Relaxed surfaces of Nb2N (P-31m)

Miller indices refer to the conventional cell with roughly a = 5.3 Å, c = 5.0 Å. A slab's termination, or an adsorbate's site, needn't be the most stable one. Unless it was free, the lattice is the bulk crystal's, which may come from another functional.

A (0001) slab (12 N and 24 Nb atoms), relaxed in RPBE:
36
Lattice="5.3419 0 0 0 9.2525 0 0 0 24.7947" pbc="T T F"
N 5.262 3.041 7.721
N 5.262 6.212 7.721
Nb 0.822 4.626 8.57
Nb 0.845 1.538 8.657
Nb 3.551 3.002 8.749
Nb 3.551 6.251 8.749
Nb 0.845 7.714 8.657
Nb 3.447 0 8.823
N 2.656 4.626 9.896
N 0.006 0 9.952
Nb 1.795 0 11.135
Nb 4.463 1.545 11.148
Nb 1.768 3.09 11.129
Nb 4.439 4.626 11.119
Nb 1.768 6.163 11.129
Nb 4.463 7.707 11.148
N 2.67 1.543 12.399
N 0 3.084 12.395
N 0 6.169 12.395
N 2.67 7.71 12.399
Nb 3.55 3.081 13.646
Nb 3.55 6.172 13.646
Nb 3.574 0 13.676
Nb 0.903 1.537 13.666
Nb 0.876 4.626 13.659
Nb 0.903 7.716 13.666
N 2.665 4.626 14.842
N 0.015 0 14.899
Nb 4.461 1.624 16.045
Nb 4.566 4.626 15.971
Nb 4.461 7.628 16.045
Nb 1.826 3.088 16.138
Nb 1.826 6.164 16.138
Nb 1.849 0 16.225
N 2.751 1.586 17.073
N 2.751 7.667 17.073

A (0001) slab with CO added as an adsorbate (1 C, 12 N, 24 Nb and 1 O atoms), relaxed in RPBE with the first 26 atoms held:
38
Lattice="5.3419 0 0 0 9.2525 0 0 0 24.7947" pbc="T T F"
N 5.262 3.041 6.471
N 5.262 6.212 6.471
Nb 0.822 4.626 7.32
Nb 0.845 1.538 7.407
Nb 0.845 7.714 7.407
Nb 3.551 3.002 7.499
Nb 3.551 6.251 7.499
Nb 3.447 0 7.573
N 2.656 4.626 8.646
N 0.006 0 8.702
Nb 1.795 0 9.885
Nb 4.463 1.545 9.898
Nb 1.768 3.09 9.879
Nb 4.439 4.626 9.869
Nb 1.768 6.163 9.879
Nb 4.463 7.707 9.898
N 2.67 1.543 11.149
N 0 3.084 11.145
N 0 6.169 11.145
N 2.67 7.71 11.149
Nb 3.574 0 12.426
Nb 0.903 1.537 12.416
Nb 3.55 3.081 12.396
Nb 0.876 4.626 12.409
Nb 3.55 6.172 12.396
Nb 0.903 7.716 12.416
N 2.619 4.624 13.61
N 0.041 0.005 13.652
Nb 4.512 1.632 14.8
Nb 4.456 4.563 14.769
Nb 4.481 7.629 14.755
Nb 1.862 3.099 14.992
Nb 1.909 9.236 14.954
Nb 1.829 6.087 15.061
N 2.796 1.555 15.836
N 2.807 7.667 15.832
C 0.862 4.707 16.184
O 0.14 3.607 16.483

A (0001) slab with CO added as an adsorbate (1 C, 12 N, 24 Nb and 1 O atoms), relaxed in RPBE with the first 26 atoms held:
38
Lattice="5.3419 0 0 0 9.2525 0 0 0 24.7947" pbc="T T F"
N 5.262 3.041 6.471
N 5.262 6.212 6.471
Nb 0.822 4.626 7.32
Nb 0.845 1.538 7.407
Nb 0.845 7.714 7.407
Nb 3.551 3.002 7.499
Nb 3.551 6.251 7.499
Nb 3.447 0 7.573
N 2.656 4.626 8.646
N 0.006 0 8.702
Nb 1.795 0 9.885
Nb 4.463 1.545 9.898
Nb 1.768 3.09 9.879
Nb 4.439 4.626 9.869
Nb 1.768 6.163 9.879
Nb 4.463 7.707 9.898
N 2.67 1.543 11.149
N 0 3.084 11.145
N 0 6.169 11.145
N 2.67 7.71 11.149
Nb 3.574 0 12.426
Nb 0.903 1.537 12.416
Nb 3.55 3.081 12.396
Nb 0.876 4.626 12.409
Nb 3.55 6.172 12.396
Nb 0.903 7.716 12.416
N 2.642 4.637 13.591
N 0.025 9.244 13.664
Nb 4.502 4.647 14.673
Nb 4.481 1.654 14.751
Nb 1.865 0.09 14.917
Nb 1.928 6.271 14.915
Nb 1.822 3.189 15.029
Nb 4.582 7.601 14.97
N 2.779 1.66 15.81
N 2.775 7.804 15.813
C 0.078 6.046 16.014
O 0.817 4.867 16.225
